Relaxed structures: K(110) on Ta-ended Ta2N(10−11) (ε-Fe2N structure)

The metal film is strained to fit the substrate, and the learned potential PET-MAD placed it. DFT then relaxed the substrate's upper half and the film's two nearest planes, with the rest of the film rigid.

The strained film alone (28 K atoms), relaxed in r2SCAN+rVV10:
28
Lattice="1.9307 -4.9132 0 25.0052 9.8264 0 0 0 34.048" pbc="T T F"
K 22.48 4.505 15.783
K 3.138 1.069 17.002
K 11.895 -0.279 17.127
K 14.313 3.683 17.115
K 18.237 6.092 17.247
K 7.533 0.431 17.266
K 25.685 6.972 17.453
K 21.642 4.661 20.569
K 3.601 -1.576 20.899
K 14.836 1.226 20.899
K 10.461 2.029 20.948
K 7.998 -2.202 21.016
K 24.092 8.913 21.103
K 17.193 5.29 21.264
K 11.56 -0.524 24.781
K 7.161 0.178 24.781
K 2.761 0.88 24.781
K 18.429 2.986 24.781
K 14.029 3.688 24.781
K 25.297 6.495 24.781
K 20.898 7.197 24.781
K 8.126 -2.278 28.53
K 3.726 -1.576 28.53
K 14.995 1.231 28.53
K 10.595 1.933 28.53
K 21.863 4.741 28.53
K 17.464 5.442 28.53
K 24.332 8.952 28.53

The substrate's slab alone (36 N and 72 Ta atoms), relaxed in r2SCAN+rVV10:
108
Lattice="1.9307 -4.9132 0 25.0052 9.8264 0 0 0 34.048" pbc="T T F"
N 4.612 -3.585 5.5
N 9.898 1.328 5.5
N 17.114 1.328 5.5
N 22.4 6.242 5.5
Ta 4.726 1.009 5.64
Ta 11.942 1.009 5.64
Ta 17.228 5.923 5.64
Ta 24.445 5.922 5.64
Ta 2.559 -3.684 5.957
N 6.355 -0.297 6.042
N 13.572 -0.297 6.042
Ta 7.845 1.229 5.957
Ta 15.062 1.229 5.957
N 18.858 4.616 6.042
N 26.075 4.616 6.042
Ta 20.347 6.143 5.957
Ta 4.801 -1.769 6.505
Ta 10.087 3.144 6.505
Ta 17.303 3.144 6.505
Ta 22.589 8.058 6.505
N 2.665 -1.759 6.614
N 9.882 -1.759 6.614
N 15.168 3.155 6.614
N 22.384 3.155 6.614
Ta 7.747 -1.654 6.89
Ta 13.033 3.26 6.89
Ta 20.25 3.26 6.89
Ta 25.536 8.173 6.89
Ta 2.764 0.173 7.452
Ta 9.98 0.173 7.452
Ta 15.266 5.086 7.452
Ta 22.483 5.086 7.452
Ta 5.882 0.456 8.083
Ta 13.099 0.456 8.083
Ta 18.385 5.369 8.083
Ta 25.601 5.369 8.083
Ta 2.876 -2.638 8.646
Ta 8.162 2.275 8.646
Ta 15.379 2.275 8.646
Ta 20.665 7.189 8.646
N 7.955 -2.501 8.883
N 13.241 2.412 8.883
N 20.457 2.412 8.883
N 25.743 7.325 8.883
Ta 5.829 -2.422 9.107
Ta 11.115 2.491 9.107
Ta 18.332 2.491 9.107
Ta 23.618 7.405 9.107
N 2.437 0.958 9.438
N 9.654 0.958 9.438
N 14.94 5.871 9.438
N 22.156 5.871 9.438
Ta 0.966 -0.565 9.728
Ta 8.183 -0.565 9.728
Ta 13.469 4.348 9.728
Ta 20.685 4.348 9.728
N 6.045 -0.46 9.996
N 11.331 4.453 9.996
N 18.548 4.453 9.996
N 23.834 9.366 9.996
Ta 3.892 -0.361 10.253
Ta 11.108 -0.361 10.253
Ta 16.394 4.552 10.253
Ta 23.611 4.552 10.253
Ta 6.245 1.52 10.883
Ta 13.461 1.52 10.883
Ta 18.747 6.433 10.883
Ta 25.964 6.433 10.883
Ta 3.921 -3.173 11.349
Ta 9.207 1.74 11.349
Ta 16.424 1.74 11.349
Ta 21.71 6.653 11.349
Ta 6.256 -1.321 11.917
Ta 11.542 3.592 11.917
Ta 18.758 3.592 11.917
Ta 24.044 8.505 11.917
N 4.11 -1.212 12.208
N 11.326 -1.212 12.208
N 16.612 3.701 12.208
N 23.829 3.701 12.208
Ta 1.967 -1.099 12.583
Ta 9.184 -1.099 12.583
Ta 14.47 3.815 12.583
Ta 21.686 3.815 12.583
N 5.798 2.255 12.877
N 13.014 2.255 12.877
N 18.3 7.168 12.877
N 25.517 7.168 12.877
Ta 4.305 0.782 13.051
Ta 11.522 0.782 13.051
Ta 16.808 5.695 13.051
Ta 24.025 5.695 13.051
N 2.21 0.844 13.412
N 9.427 0.844 13.412
N 14.713 5.757 13.412
N 21.929 5.757 13.412
Ta 2.078 -3.954 13.544
Ta 7.364 0.959 13.544
Ta 14.58 0.959 13.544
Ta 19.866 5.872 13.544
Ta 4.388 -2.133 14.043
Ta 9.673 2.78 14.043
Ta 16.89 2.78 14.043
Ta 22.176 7.693 14.043
Ta 7.003 -1.628 14.547
Ta 12.289 3.285 14.547
Ta 19.505 3.285 14.547
Ta 24.791 8.198 14.547

The strained film alone (28 K atoms), relaxed in r2SCAN+rVV10:
28
Lattice="1.9307 -4.9132 0 25.0052 9.8264 0 0 0 34.048" pbc="T T F"
K 11.772 -0.678 16.593
K 7.373 0.024 16.593
K 2.973 0.726 16.593
K 18.641 2.831 16.593
K 14.241 3.533 16.593
K 25.509 6.341 16.593
K 21.11 7.043 16.593
K 3.94 -1.726 20.432
K 15.208 1.082 20.432
K 10.809 1.784 20.432
K 6.409 2.486 20.432
K 22.077 4.591 20.432
K 17.677 5.293 20.432
K 24.546 8.802 20.432
K 11.772 -0.675 24.125
K 7.372 0.027 24.125
K 2.972 0.729 24.125
K 18.64 2.834 24.125
K 14.24 3.536 24.125
K 25.509 6.344 24.125
K 21.109 7.046 24.125
K 3.938 -1.728 27.874
K 15.206 1.08 27.874
K 10.806 1.782 27.874
K 6.407 2.483 27.874
K 22.074 4.589 27.874
K 17.675 5.291 27.874
K 24.543 8.8 27.874
